Relaxed structures: amorphous Fe66B24C10

A learned potential made each cell by melting and quenching, and DFT then relaxed it at 0 K.

A cell of the glass, with its volume free (24 B, 10 C and 66 Fe atoms), relaxed in r2SCAN:
100
Lattice="9.8749 0 0 0 9.8749 0 0 0 9.8749" pbc="T T T"
B 2.443 3.674 0.234
Fe 3.326 5.69 0.211
Fe 2.003 1 0.429
Fe 9 1.033 0.421
Fe 0.388 2.99 0.409
Fe 9.862 6.837 0.444
Fe 2.364 8.224 0.417
B 8.75 8.847 0.398
Fe 7.375 2.993 0.458
Fe 6.773 9.868 0.74
Fe 5.277 7.474 0.769
C 5.704 4.004 0.909
B 9.47 4.801 1.012
Fe 7.425 5.54 0.994
Fe 4.172 9.852 0.971
B 5.22 5.442 1.212
B 2.028 2.829 1.735
Fe 5.416 2.083 1.778
Fe 7.804 7.742 1.785
Fe 1.706 4.996 1.855
Fe 0.38 8.722 1.911
Fe 3.85 3.857 2.007
B 8.815 2.291 2.05
B 3.306 1.653 2.184
B 8.246 4.048 2.233
B 3.791 8.163 2.227
Fe 0.794 1.305 2.433
B 6.23 6.528 2.379
Fe 8.303 0.224 2.602
C 6.351 0.663 2.713
Fe 9.249 6.005 2.747
Fe 6.251 4.521 2.875
Fe 4.256 6.243 2.874
Fe 2.491 9.62 2.884
Fe 0.226 3.639 2.97
Fe 2.015 7.087 3.058
Fe 5.97 8.538 3.107
Fe 7.182 2.491 3.385
Fe 4.576 0.735 3.783
Fe 2.34 2.754 3.876
B 3.203 4.697 3.898
B 0.112 9.775 3.919
C 0.379 7.064 4.051
Fe 8.689 8.26 4.16
Fe 9.291 1.803 4.296
Fe 6.995 6.411 4.331
Fe 4.779 3.043 4.391
Fe 3.874 8.058 4.459
Fe 6.931 0.461 4.588
B 1.38 0.854 4.558
Fe 1.173 5.29 4.618
Fe 8.592 4.291 4.79
B 3.009 6.181 4.845
B 6.514 4.126 4.941
B 9.159 6.336 4.947
B 2.845 9.751 4.907
Fe 4.962 5.445 5.126
B 6.875 8.301 5.142
Fe 1.14 8.424 5.443
B 5.398 9.21 5.369
Fe 0.86 3.2 5.815
Fe 7.218 2.473 6.024
C 9.062 2.505 6.017
Fe 2.674 1.468 6.101
Fe 3.114 4.115 6.094
B 3.841 6.951 6.221
Fe 5.108 1.269 6.332
Fe 0.046 0.609 6.405
Fe 8.414 7.636 6.532
Fe 7.245 5.213 6.685
Fe 5.852 7.321 6.749
Fe 3.789 9.095 6.658
Fe 9.692 5.505 6.793
Fe 6.998 9.614 6.815
Fe 5.372 3.722 7.051
Fe 2.185 6.14 7.146
C 1.395 4.359 7.208
B 4.477 5.591 7.197
C 3.807 2.665 7.3
C 7.15 3.609 7.943
Fe 9.049 2.681 7.962
Fe 1.782 9.64 7.985
Fe 0.472 7.627 8.056
Fe 1.966 2.7 8.201
Fe 8.748 9.597 8.324
Fe 3.874 1.12 8.449
Fe 6.818 1.664 8.364
Fe 3.815 7.33 8.362
Fe 5.515 9.274 8.65
B 0.475 1.187 8.748
C 5.739 7.374 8.74
Fe 8.502 4.911 8.877
Fe 5.78 5.41 8.92
Fe 7.646 7.416 8.947
C 3.464 9.203 8.898
Fe 1.079 4.954 9.07
C 1.959 6.689 9.079
Fe 4.426 3.217 9.405
B 0.507 9.331 9.693
B 5.412 1.31 9.768

A cell of the glass, with its volume free (24 B, 10 C and 66 Fe atoms), relaxed in r2SCAN:
100
Lattice="9.848 0 0 0 9.848 0 0 0 9.848" pbc="T T T"
Fe 1.764 0.894 0.21
Fe 3.762 4.884 0.166
Fe 0.478 8.317 0.193
B 7.383 5.631 0.426
C 3.553 9.588 0.408
C 5.259 3.236 0.46
Fe 4.145 1.597 0.749
Fe 7.763 7.695 0.662
Fe 9.605 5.537 0.799
Fe 3.915 7.403 0.836
B 8.119 2.152 0.918
B 2.504 2.838 0.871
B 2.34 8.801 0.956
Fe 0.282 2.641 1.244
Fe 8.37 0.16 1.284
Fe 7.07 3.793 1.64
Fe 5.62 5.989 1.717
Fe 1.786 4.455 1.971
B 9.569 7.423 1.987
Fe 6.221 1.31 2.09
Fe 1.815 7.228 2.141
Fe 4.474 3.677 2.168
B 3.53 5.733 2.18
Fe 0.638 9.671 2.213
Fe 6.067 8.432 2.251
B 9.253 4.168 2.421
Fe 3.896 9.627 2.402
Fe 7.898 6.04 2.498
Fe 2.355 1.948 2.733
C 7.483 0.131 2.901
B 4.402 1.783 2.885
Fe 8.402 2.043 3.027
Fe 8.295 8.307 3.291
B 6.17 4.768 3.369
Fe 0.326 5.767 3.52
C 0.762 1.256 3.597
B 2.456 5.782 3.556
Fe 4.003 7.383 3.569
B 0.451 7.962 3.598
Fe 0.433 3.226 3.932
Fe 5.963 2.774 4.106
B 3.615 2.954 4.056
Fe 8.041 4.34 4.134
Fe 2.014 9.371 4.104
Fe 4.277 4.993 4.191
Fe 6.291 6.758 4.246
C 3.973 9.082 4.347
Fe 4.217 1.031 4.698
B 9.585 1.158 4.741
Fe 7.571 0.361 4.785
C 7.411 8.205 4.981
Fe 1.821 7.051 5.091
Fe 2.075 4.359 5.17
Fe 1.998 1.812 5.321
Fe 8.598 6.49 5.29
B 9.763 4.673 5.371
Fe 9.46 8.712 5.44
Fe 5.603 8.971 5.478
Fe 8.09 2.5 5.592
Fe 6.267 4.838 5.681
B 5.934 1.414 5.78
B 1.403 9.739 5.958
Fe 4.223 3.038 6.105
C 4.345 4.997 6.132
Fe 3.258 8.84 6.19
Fe 4.583 6.829 6.705
Fe 9.639 0.914 6.798
Fe 7.059 7.494 6.808
Fe 0.43 3.326 6.948
Fe 0.627 5.952 6.89
Fe 8.256 4.573 6.971
C 9.243 7.421 7.007
B 2.408 2.983 7.135
Fe 6.379 2.89 7.291
B 2.526 7.004 7.331
Fe 7.084 0.48 7.351
Fe 2.863 4.954 7.403
Fe 1.114 8.408 7.419
Fe 4.644 0.811 7.454
Fe 2.16 1.037 7.649
C 8.42 2.439 7.567
B 4.992 4.667 7.553
B 5.377 8.59 7.661
Fe 8.827 8.833 8.238
B 0.06 4.931 8.528
Fe 8.392 6.363 8.545
C 0.64 0.025 8.604
Fe 4.007 2.922 8.605
B 6.898 8.368 8.64
Fe 3.418 8.521 8.563
B 3.626 6.488 8.688
Fe 5.69 6.749 9.032
Fe 9.123 1.32 9.101
Fe 1.487 3.603 9.128
Fe 8.447 3.649 9.23
Fe 6.149 4.437 9.179
Fe 1.616 6.253 9.256
B 7.463 9.797 9.387
Fe 6.495 1.873 9.516
Fe 5.495 9.404 9.825

A cell of the glass, with its volume free (24 B, 10 C and 66 Fe atoms), relaxed in r2SCAN:
100
Lattice="9.8546 0 0 0 9.8546 0 0 0 9.8546" pbc="T T T"
B 5.207 0.474 0.168
B 5.293 7.049 0.184
C 7.78 8.573 0.156
C 6.068 3.4 0.304
Fe 6.924 1.705 0.367
Fe 7.371 6.666 0.543
B 1.918 8.173 0.492
Fe 5.085 5.035 0.645
Fe 9.601 7.674 0.666
Fe 1.842 2.271 0.783
B 1.19 4.22 0.916
Fe 4.475 2.521 0.975
Fe 9.161 2.518 0.95
Fe 0.784 0.025 1.093
Fe 5.926 8.722 1.215
Fe 9.152 5.048 1.29
Fe 3.614 7.167 1.348
Fe 3.437 0.196 1.4
Fe 8.247 9.662 1.699
Fe 3.058 4.629 1.863
Fe 6.933 3.774 2
C 7.511 5.57 2.149
B 2.156 8.447 2.23
C 1.916 1.168 2.268
Fe 1.315 6.344 2.303
B 7.868 1.739 2.44
Fe 5.847 0.935 2.474
Fe 5.812 6.389 2.541
Fe 0.819 3.902 2.934
Fe 0.218 1.512 3.04
B 8.709 3.261 2.972
Fe 3.064 2.475 3.137
Fe 4.352 8.621 3.102
B 3.75 6.252 3.205
C 8.303 8.519 3.227
Fe 8.567 6.635 3.309
Fe 0.304 8.613 3.29
Fe 4.851 4.381 3.574
B 4.113 0.716 3.79
Fe 2.178 0.188 3.856
B 4.887 2.244 4.14
Fe 6.927 2.575 4.091
Fe 6.667 8.206 4.057
Fe 8.257 0.328 4.238
B 0.633 6.753 4.184
Fe 2.442 7.644 4.219
Fe 2.577 5.197 4.61
Fe 9.117 2.627 4.943
Fe 6.83 4.831 4.925
Fe 5.711 0.403 5.027
B 3.737 3.367 5.01
Fe 9.769 4.979 4.968
Fe 4.676 7.08 4.997
B 3.692 9.178 5.047
B 0.692 1.031 5.06
Fe 1.657 2.931 5.128
C 8.127 6.106 5.174
Fe 9.121 7.572 5.641
B 1.309 6.698 5.765
B 7.34 1.5 5.853
Fe 0.95 9.059 5.944
Fe 5.55 2.816 6.049
Fe 2.652 0.729 6.332
Fe 6.708 7.002 6.291
Fe 4.626 5.172 6.372
Fe 7.611 9.289 6.516
B 0.167 3.689 6.607
Fe 2.907 7.721 6.779
Fe 4.712 9.302 6.897
C 4.475 1.488 7.02
Fe 3.167 2.949 6.976
Fe 8 3.142 6.965
B 6.545 4.533 7.037
Fe 1.721 5.035 7.024
Fe 0.342 1.67 7.124
Fe 8.613 5.408 7.132
B 4.886 7.247 7.276
B 8.155 1.207 7.353
C 9.52 8.791 7.382
C 3.499 4.594 7.775
Fe 0.726 7.166 7.751
Fe 6.159 1.06 7.94
Fe 8.338 7.573 8.277
Fe 5.197 3.671 8.436
Fe 6.213 6.044 8.394
B 1.878 2.057 8.461
Fe 6.292 8.562 8.647
Fe 1.617 9.63 8.551
B 8.623 2.14 8.747
Fe 3.73 6.209 8.716
Fe 3.767 1.309 8.805
Fe 0.273 3.79 8.784
Fe 8.784 0.03 8.915
C 2.279 7.649 8.877
Fe 7.629 4.156 9.197
B 9.187 5.868 9.156
Fe 3.996 8.656 9.176
B 0.417 1.519 9.277
Fe 2.79 3.878 9.34
Fe 1.415 6.004 9.764

A cell of the glass, with its volume free (24 B, 10 C and 66 Fe atoms), relaxed in r2SCAN:
100
Lattice="9.844 0 0 0 9.844 0 0 0 9.844" pbc="T T T"
B 0.691 5.911 0.035
B 2.452 6.063 0.222
B 4.985 9.045 0.216
B 4.169 0.763 0.262
Fe 3.964 4.49 0.477
C 7.397 5.979 0.532
Fe 8.815 0.876 0.583
Fe 4.153 7.173 0.642
C 8.368 8.505 0.756
Fe 9.039 4.802 0.872
Fe 0.573 2.512 1.006
C 2.342 3.293 0.958
Fe 7.471 2.915 1.145
Fe 6.107 0.889 1.156
Fe 1.565 7.568 1.439
Fe 6.315 7.983 1.47
Fe 3.627 2.09 1.571
B 5.445 3.139 1.675
B 9.676 8.751 1.669
Fe 1.583 0.199 1.815
Fe 1.458 4.853 1.758
Fe 6.002 5.341 1.768
Fe 8.458 6.901 1.98
Fe 4.063 9.356 2.063
Fe 7.914 9.433 2.432
Fe 3.23 6.131 2.489
B 8.085 1.727 2.611
C 9.544 5.442 2.636
Fe 1.922 2.583 3.118
Fe 9.43 3.59 3.118
B 6.787 6.665 3.096
B 5.904 9.487 3.056
Fe 4.298 4.075 3.215
Fe 5.1 1.64 3.308
B 3.07 0.803 3.357
Fe 6.908 3.367 3.382
Fe 9.754 0.96 3.489
Fe 4.916 7.47 3.509
Fe 0.23 8.276 3.635
C 2.426 4.592 3.66
Fe 2.584 8.421 3.734
Fe 0.937 5.963 4.074
C 8.541 9.343 4.145
Fe 8.288 5.613 4.184
Fe 7.199 0.878 4.358
B 8.542 2.463 4.484
Fe 7.046 8.133 4.518
Fe 5.944 5.41 4.58
B 0.589 2.44 4.825
B 5.268 3.205 4.85
B 1.619 3.925 4.854
Fe 4.506 9.747 4.938
Fe 3.384 2.245 4.984
Fe 3.311 6.012 5.004
Fe 1.697 0.503 5.097
C 3.741 7.879 5.231
C 5.615 1.641 5.286
C 7.307 6.627 5.689
Fe 9.432 4.038 5.8
Fe 9.206 9.166 5.84
Fe 7.038 2.976 5.881
Fe 1.501 7.719 5.883
Fe 9.101 1.581 6.303
Fe 9.334 6.541 6.269
Fe 5.33 7.223 6.254
Fe 4.627 4.522 6.369
Fe 6.654 0.232 6.617
Fe 1.739 5.145 6.673
Fe 1.827 2.675 6.774
B 3.111 0.892 6.853
Fe 4.758 2.204 6.987
Fe 7.23 5.225 6.951
Fe 3.306 8.672 6.968
Fe 7.557 7.881 7.175
Fe 1.226 0.033 7.507
B 8.237 3.345 7.616
B 9.639 8.2 7.592
B 6.284 3.472 7.694
B 8.763 0.011 7.812
C 5.854 8.434 7.834
B 3.563 3.833 8.052
Fe 3.614 6.066 8.15
Fe 9.583 4.847 8.153
Fe 4.885 0.291 8.287
Fe 1.37 7.027 8.332
Fe 0.119 1.996 8.409
B 5.207 4.706 8.43
Fe 7.306 1.706 8.508
B 4.494 8.005 8.534
Fe 2.783 1.967 8.993
Fe 6.034 6.625 9.007
Fe 1.787 4.263 9.13
Fe 8.662 6.862 9.146
Fe 7.144 4.455 9.227
Fe 7.168 9.165 9.224
Fe 5.229 2.634 9.41
B 8.764 3.168 9.427
Fe 0.173 8.906 9.496
Fe 2.802 9.113 9.507
B 1.201 0.755 9.659
